Relaxed structures from a DFT study of these cases:
- solid Sn(C6H6NSe)(Me)2Cl (C6H6NSe has SMILES Cc1cccnc1[Se-]); molecular crystal, 4 formula units per primitive cell
- gaseous Sn(C6H6NSe)(Me)2Cl (C6H6NSe has SMILES Cc1cccnc1[Se-]); 4 formula units per primitive cell

They can include metastable forms, forms that only their symmetry keeps from distorting, and reference structures, such as a clean host or a free molecule. Many lattices were held, and may come from another functional.

The crystal (SnC8H12NSeCl), relaxed in rev-vdW-DF2 with the lattice free:
{"group": "P2_1/c", "cell": {"a": 9.727, "b": 9.897, "c": 12.712, "beta": 110.88}, "sites": [["C", "4e", 0.0483, 0.5724, 0.8832], ["C", "4e", 0.0873, 0.1107, 0.7138], ["C", "4e", 0.1009, 0.0603, 0.3984], ["C", "4e", 0.1317, 0.668, 0.9622], ["C", "4e", 0.2302, 0.095, 0.4868], ["C", "4e", 0.3068, 0.5067, 0.0594], ["C", "4e", 0.3186, 0.7189, 0.7868], ["C", "4e", 0.4694, 0.152, 0.9081], ["Cl", "4e", 0.3365, 0.1005, 0.1752], ["H", "4e", 0.0388, 0.1378, 0.3392], ["H", "4e", 0.0579, 0.1479, 0.7852], ["H", "4e", 0.1501, 0.191, 0.6911], ["H", "4e", 0.159, 0.0224, 0.7449], ["H", "4e", 0.2053, 0.7477, 0.2709], ["H", "4e", 0.2696, 0.1991, 0.5003], ["H", "4e", 0.3481, 0.6368, 0.8491], ["H", "4e", 0.3951, 0.6958, 0.3154], ["H", "4e", 0.4025, 0.0631, 0.8704], ["H", "4e", 0.4096, 0.0116, 0.63], ["H", "4e", 0.41, 0.2454, 0.8726], ["H", "4e", 0.4991, 0.1501, 0.9998], ["N", "4e", 0.2574, 0.6348, 0.0467], ["Se", "4e", 0.0832, 0.6435, 0.4615], ["Sn", "4e", 0.3336, 0.6475, 0.6318]]}

A free molecule (8 C, 1 Cl, 12 H, 1 N, 1 Se and 1 Sn atoms), relaxed in rev-vdW-DF2:
24
pbc="F F F"
H 2.546 1.343 2.425
H 2.575 -1.139 2.802
H 0.979 2.272 0.688
H 1.767 -3.34 2.28
H 1.309 -3.546 0.566
H 0.049 -3.375 1.794
H -0.521 1.64 -3.887
H 0.729 0.595 -3.128
H 0.412 2.23 -2.459
H -2.133 2.576 0.021
H -3.614 2.06 -0.873
H -3.028 1.106 0.532
Cl -3.202 -0.221 -3.255
Se -0.985 -1.882 -0.749
C 1.896 0.682 1.851
C 1.906 -0.702 2.055
C 1.034 1.2 0.894
C 0.232 -0.921 0.367
C 1.073 -1.542 1.316
N 0.223 0.412 0.171
C 1.055 -3.028 1.505
C -0.041 1.355 -2.943
C -2.727 1.72 -0.326
Sn -1.533 0.507 -1.645
